Relaxed structures: In0.1875Al0.8125As0.25Sb0.75/GaAs0.125Sb0.875 on InAs(110)

Each layer is strained to the substrate's lattice, and an alloy is one quasirandom cell.

Bulk In0.1875Al0.8125As0.25Sb0.75, strained in its (110) plane (13 Al, 4 As, 3 In and 12 Sb atoms), relaxed in r2SCAN+rVV10:
32
Lattice="8.6069 0 0 0 12.172 0 0 0 8.6516" pbc="T T T"
As 2.221 4.456 1.118
Al 4.168 6.007 1.115
In 0.116 6.058 1.092
As 2.219 10.574 1.098
Sb 6.383 10.608 1.093
Al 4.176 12.065 1.106
Sb 6.389 4.527 1.187
In 0.1 12.159 1.181
Sb 4.266 1.48 3.239
Al 2.09 3.033 3.179
Sb 4.23 7.631 3.23
As 0.068 1.565 3.321
Al 6.554 2.902 3.274
Sb 0.06 7.736 3.306
Al 6.421 9.113 3.259
Al 2.18 9.306 3.257
Al 0.143 0.013 5.29
Sb 6.469 4.631 5.297
Sb 2.152 4.542 5.398
Al 0.045 6.138 5.396
Al 4.27 6.113 5.382
As 2.142 10.671 5.371
Sb 6.462 10.714 5.388
Al 4.162 12.095 5.383
Sb 0.136 1.495 7.494
In 6.421 2.989 7.537
Sb 0.053 7.718 7.507
Al 6.436 9.136 7.549
Al 2.17 9.316 7.542
Sb 4.156 1.394 7.58
Sb 4.248 7.607 7.586
Al 2.178 3.133 7.667

A superlattice of the two layers (26 Al, 12 As, 32 Ga, 6 In and 52 Sb atoms), relaxed in r2SCAN:
128
Lattice="8.6069 0 0 0 12.172 0 0 0 34.3795" pbc="T T T"
In 0.089 0.001 1.128
As 2.217 4.425 1.089
Sb 6.386 4.431 1.134
Al 4.18 5.942 1.132
In 0.094 5.991 1.108
Sb 6.383 10.585 1.054
Al 4.19 12.083 1.071
As 2.223 10.602 1.159
Al 2.09 2.994 3.147
Sb 4.271 1.445 3.241
Sb 4.237 7.612 3.215
Al 6.422 9.106 3.241
As 0.069 1.527 3.314
Al 6.558 2.86 3.259
Sb 0.057 7.72 3.29
Al 2.183 9.292 3.277
Sb 6.47 4.616 5.259
Al 0.144 12.156 5.287
Sb 2.152 4.522 5.361
Al 0.046 6.122 5.381
Al 4.27 6.095 5.367
As 2.141 10.643 5.384
Sb 6.463 10.689 5.379
Al 4.161 12.064 5.382
Sb 0.137 1.475 7.485
In 6.423 2.973 7.5
Sb 0.054 7.687 7.504
Al 6.439 9.108 7.536
Al 2.17 9.285 7.535
Sb 4.158 1.378 7.566
Al 2.179 3.115 7.634
Sb 4.25 7.581 7.575
As 2.22 4.436 9.736
In 0.111 6.034 9.748
As 2.218 10.561 9.717
Sb 6.381 10.582 9.732
Al 4.177 12.047 9.744
Sb 6.386 4.5 9.812
Al 4.168 5.981 9.752
In 0.093 12.143 9.831
Al 2.092 3.024 11.798
Sb 4.26 1.458 11.879
Al 6.549 2.874 11.896
Sb 4.221 7.599 11.871
Al 6.417 9.074 11.891
Al 2.181 9.29 11.855
As 0.071 1.556 11.975
Sb 0.066 7.715 11.966
Sb 6.468 4.61 13.904
As 2.133 10.669 13.941
Al 0.126 12.169 13.942
Sb 2.143 4.525 14.018
Al 4.278 6.093 14.039
Sb 6.466 10.696 13.998
Al 4.171 12.076 14.028
Al 0.028 6.115 14.059
Al 2.133 9.261 16.035
Sb 0.091 1.396 16.221
Sb 4.208 1.411 16.204
Al 2.14 3.033 16.227
In 6.461 3.024 16.177
Sb 0.016 7.658 16.206
Sb 4.289 7.669 16.193
Al 6.475 9.203 16.206
Sb 2.136 10.661 18.344
Ga 4.284 0 18.419
Sb 2.133 4.566 18.406
Sb 6.472 4.639 18.437
Ga 0.027 6.145 18.371
Ga 4.276 6.123 18.373
Sb 6.478 10.696 18.427
Ga 0.031 0.082 18.525
As 0.019 1.591 20.532
Sb 4.293 1.586 20.523
Ga 6.552 3.009 20.526
Sb 0.024 7.606 20.544
Sb 4.276 7.602 20.539
Ga 2.151 9.144 20.498
Ga 6.453 9.106 20.543
Ga 2.066 3.076 20.622
Ga 8.606 0.114 22.548
Ga 4.307 0.027 22.637
Ga 4.199 5.992 22.638
Sb 2.135 10.714 22.616
Sb 6.474 10.704 22.63
As 2.13 4.555 22.654
Sb 6.469 4.563 22.655
Ga 0.098 6.017 22.653
Ga 2.14 3.134 24.705
Sb 0.01 1.571 24.77
Sb 4.282 1.568 24.77
Ga 6.451 3.059 24.801
Sb 0.022 7.613 24.761
Sb 4.286 7.612 24.765
Ga 2.138 9.184 24.787
Ga 6.474 9.153 24.767
Ga 4.291 0.044 26.927
Sb 2.136 4.564 26.948
Sb 6.472 4.568 26.95
Ga 0.005 6.105 26.908
Ga 4.299 6.088 26.935
Sb 6.472 10.7 26.939
Ga 0.016 0.12 27.009
Sb 2.137 10.701 26.964
As 0.017 1.568 29.06
Sb 4.302 1.576 29.073
Ga 6.561 2.995 29.081
Sb 0.01 7.603 29.058
Sb 4.287 7.615 29.073
Ga 2.143 9.144 29.099
Ga 6.456 9.134 29.08
Ga 2.065 3.054 29.162
Ga 0.01 0.099 31.076
Ga 4.3 0.009 31.172
As 2.141 4.56 31.191
Sb 6.465 4.573 31.201
Ga 0.113 6.025 31.172
Ga 4.191 6.002 31.16
Sb 2.14 10.694 31.237
Sb 6.47 10.687 31.2
Sb 0.044 1.635 33.23
Sb 4.247 1.523 33.318
Ga 6.42 3.014 33.315
Ga 2.179 3.19 33.287
Sb 4.243 7.528 33.341
Sb 0.061 7.642 33.257
Ga 6.436 9.048 33.29
Ga 2.175 9.213 33.454
